Relaxed surfaces of Pd3Se4CuCs (P3m1)

Miller indices refer to the conventional cell with roughly a = 6.4 Å, c = 7.8 Å. A slab's termination, or an adsorbate's site, needn't be the most stable one. Unless it was free, the lattice is the bulk crystal's, which may come from another functional.

A (01-11) slab (3 Cs, 3 Cu, 9 Pd and 12 Se atoms), relaxed in r2SCAN+rVV10 with the first 9 atoms held:
27
Lattice="6.476 0 0 -3.238 9.4074 0 0 0 28.414" pbc="T T F"
Se 3.238 6.877 12.693
Pd -1.654 5.023 12.93
Pd 1.654 5.023 12.93
Se 0 3.213 13.084
Cs 0 8.581 13.756
Cu 0 1.44 14.401
Se 3.238 4.289 14.614
Pd 3.238 6.659 15.132
Se 3.238 9.07 15.721
Se 0 3.427 8.156
Pd 1.574 1.554 8.54
Pd 4.902 1.554 8.54
Se 0 9.265 8.534
Cs 3.238 5.063 9.384
Cu 0 7.572 9.957
Se 0 0.897 10.186
Pd 0 3.272 10.632
Se 0 5.713 11.195
Se 3.238 0.804 17.241
Pd -1.579 8.348 17.422
Pd 1.579 8.348 17.422
Se 3.238 6.519 17.587
Cs 0 2.593 18.397
Cu 3.238 4.627 18.787
Se 0 7.594 19.105
Pd 3.238 0.607 19.58
Se 3.238 2.912 20.178

A (10-11) slab (6 Cs, 6 Cu, 18 Pd and 24 Se atoms), relaxed in r2SCAN+rVV10 with the first 20 atoms held:
54
Lattice="9.9491 0 0 -4.2153 12.2469 0 0 0 29.8883" pbc="T T F"
Cs 7.525 2.59 12.693
Cs 5.417 8.713 12.693
Se 2.412 0.83 13.335
Se 0.305 6.954 13.335
Pd 3.622 2.922 13.551
Pd 2.545 6.05 13.551
Pd 1.515 9.045 13.551
Pd 0.438 12.174 13.551
Se 4.825 5.085 13.729
Se 2.718 11.209 13.729
Cu 6.506 5.664 15.049
Cu 4.399 11.787 15.049
Se 4.859 1.673 15.256
Se 2.752 7.796 15.256
Pd 2.591 0.892 15.753
Pd 0.484 7.015 15.753
Se 0.342 0.118 16.366
Se -1.766 6.241 16.366
Cs 3.31 4.564 17.196
Cs 1.202 10.687 17.196
Se 4.612 4.939 8.813
Se 2.448 11.187 8.815
Se -0.874 3.113 9.135
Pd 5.791 7.078 9.144
Pd 4.702 10.238 9.149
Pd 7.912 1.031 9.168
Pd 6.877 4.046 9.16
Se -3.079 9.22 9.16
Cs 3.784 1.307 9.857
Cu 0.695 3.711 10.584
Cu -1.427 9.739 10.574
Se 7.011 5.83 10.739
Se 4.894 11.96 10.759
Pd 4.757 5.031 11.258
Pd 2.615 11.202 11.258
Se 2.451 4.275 11.845
Se 0.324 10.379 11.837
Se 8.159 2.81 17.835
Se 6.044 8.927 17.83
Pd -0.576 4.904 18.044
Pd -1.656 8.026 18.044
Pd 0.459 1.922 18.053
Pd -2.674 11.01 18.051
Se 2.737 0.935 18.229
Se 0.626 7.071 18.23
Cu 4.565 1.534 19.377
Cu 2.424 7.713 19.399
Se 0.663 3.675 19.755
Se -1.429 9.76 19.754
Pd 8.256 3.049 20.164
Pd 6.28 8.787 20.159
Se 6.174 2.097 20.759
Se 4.062 8.243 20.761
Cs 4.728 11.891 20.757

A (01-12) slab (8 Cs, 8 Cu, 24 Pd and 32 Se atoms), relaxed in r2SCAN+rVV10 with the first 26 atoms held:
72
Lattice="12.952 0 0 0 13.5226 0 0 0 28.9099" pbc="T T F"
Cs 3.238 5.97 12.216
Cs 9.714 5.97 12.216
Pd 1.584 2.34 12.622
Pd 4.892 2.34 12.622
Pd 8.06 2.34 12.622
Pd 11.368 2.34 12.622
Se 3.238 0.685 13.37
Se 9.714 0.685 13.37
Se 0 7.085 13.906
Se 6.476 7.085 13.906
Pd 0 4.615 14.154
Pd 6.476 4.615 14.154
Se 0 2.208 14.455
Se 6.476 2.208 14.455
Se 3.238 8.661 14.914
Se 9.714 8.661 14.914
Cu 3.238 12.974 15.202
Cu 9.714 12.974 15.202
Cs 0 10.622 15.348
Cs 6.476 10.622 15.348
Pd 1.654 6.992 15.755
Pd 4.822 6.992 15.755
Pd 8.13 6.992 15.755
Pd 11.298 6.992 15.755
Se 0 5.337 16.503
Se 6.476 5.337 16.503
Cs 0 0.132 7.63
Se 0 3.49 8.123
Se 3.286 12.677 8.695
Se 9.666 12.677 8.695
Cs 6.476 1.032 9.399
Pd 4.82 11.009 9.643
Pd 8.133 11.009 9.643
Pd 1.688 11.042 9.675
Pd 11.264 11.042 9.675
Cu 1.261 2.969 9.933
Cu 11.691 2.969 9.933
Se 6.476 9.382 10.137
Se 0 9.456 10.17
Se 3.34 2.331 10.637
Se 9.612 2.331 10.637
Pd 3.226 13.394 11.074
Pd 9.727 13.394 11.074
Se 3.272 10.988 11.44
Se 9.68 10.988 11.44
Se 6.476 4.009 11.772
Se 0 4.087 11.778
Cu 6.476 8.324 12.067
Cu 0 8.35 12.078
Se 3.291 11.743 17.017
Se 9.661 11.743 17.017
Pd 3.164 9.324 17.307
Pd 9.788 9.324 17.307
Se 3.23 6.909 17.594
Se 9.722 6.909 17.594
Se 0 13.352 17.66
Se 6.476 13.321 18.007
Cu 0 3.92 18.248
Cu 6.476 3.961 18.272
Cs 3.273 1.925 18.439
Cs 9.679 1.925 18.439
Pd 1.491 11.713 18.618
Pd 11.461 11.713 18.618
Pd 4.849 11.674 18.882
Pd 8.103 11.674 18.882
Se 3.058 10.113 19.663
Se 9.894 10.113 19.663
Pd 0 0.334 19.903
Se 0 2.696 20.092
Se 6.476 2.766 20.129
Pd 6.476 0.388 20.276
Se 6.476 11.482 20.682

A (11-22) slab (5 Cs, 5 Cu, 15 Pd and 20 Se atoms), relaxed in r2SCAN+rVV10 with the first 16 atoms held:
45
Lattice="9.9491 0 0 0 11.2168 0 0 0 29.1781" pbc="T T F"
Se 6.967 3.739 13.135
Se 6.933 7.478 13.106
Pd 4.699 2.825 13.277
Pd 4.653 8.433 13.331
Se 2.449 1.869 13.527
Se 2.412 9.347 13.495
Cs 7.525 0 13.614
Cu 8.614 7.478 14.547
Pd 3.622 11.176 14.533
Se 4.825 1.869 15.564
Se 4.859 9.347 15.593
Pd 2.591 8.433 15.735
Pd 2.545 2.825 15.789
Se 0.305 3.739 15.953
Se 0.342 7.478 15.985
Cs 5.417 5.608 16.072
Se 0.992 7.368 8.461
Pd 8.886 8.549 8.615
Se 6.635 9.575 8.679
Pd 7.897 0.133 9.729
Cu 2.726 7.637 9.79
Se 9.078 2.052 10.563
Se 9.082 9.544 10.699
Pd 6.841 2.832 10.934
Pd 6.835 8.544 10.878
Se 4.557 3.72 11.025
Se 4.578 7.52 11.048
Cs 9.823 5.603 11.36
Cu 0.714 1.853 12.114
Pd 5.749 5.574 12.058
Cu 6.565 1.954 16.963
Pd 1.501 5.565 17.016
Se 8.232 9.867 17.929
Pd 0.415 2.757 18.121
Se 2.715 3.691 18.097
Se 2.623 7.528 18.093
Pd 0.446 8.745 18.097
Cs 3.314 11.209 18.401
Se 8.078 2.256 18.553
Cu 4.603 7.428 19.118
Pd 9.176 0.283 19.339
Se 6.681 6.908 19.603
Pd 8.103 8.77 19.97
Cs 9.921 5.614 20.211
Se 0.465 9.695 20.409

A (11-22) slab (5 Cs, 5 Cu, 15 Pd and 20 Se atoms), relaxed in r2SCAN+rVV10 with the first 16 atoms held:
45
Lattice="9.9491 0 0 0 11.2168 0 0 0 29.1781" pbc="T T F"
Se 6.967 3.739 13.135
Se 6.933 7.478 13.106
Pd 4.699 2.825 13.277
Pd 4.653 8.433 13.331
Se 2.449 1.869 13.527
Se 2.412 9.347 13.495
Cs 7.525 0 13.614
Cu 8.614 7.478 14.547
Pd 3.622 11.176 14.533
Se 4.825 1.869 15.564
Se 4.859 9.347 15.593
Pd 2.591 8.433 15.735
Pd 2.545 2.825 15.789
Se 0.305 3.739 15.953
Se 0.342 7.478 15.985
Cs 5.417 5.608 16.072
Se 0.976 7.269 8.493
Pd 8.879 8.46 8.643
Se 6.662 9.554 8.671
Pd 7.908 0.113 9.743
Cu 2.726 7.596 9.787
Se 9.076 2.044 10.566
Se 9.095 9.517 10.698
Pd 6.844 2.838 10.933
Pd 6.842 8.533 10.877
Se 4.557 3.722 11.024
Se 4.579 7.517 11.048
Cs 9.902 5.578 11.485
Cu 0.718 1.847 12.111
Pd 5.752 5.574 12.058
Cu 6.566 1.955 16.962
Pd 1.503 5.565 17.016
Se 8.232 9.871 17.926
Pd 0.414 2.751 18.12
Se 2.715 3.689 18.095
Se 2.623 7.529 18.092
Pd 0.447 8.748 18.095
Cs 3.317 11.212 18.411
Se 8.074 2.267 18.556
Cu 4.603 7.429 19.116
Pd 9.174 0.291 19.339
Se 6.681 6.907 19.6
Pd 8.111 8.768 19.966
Cs 9.915 5.604 20.211
Se 0.466 9.704 20.404
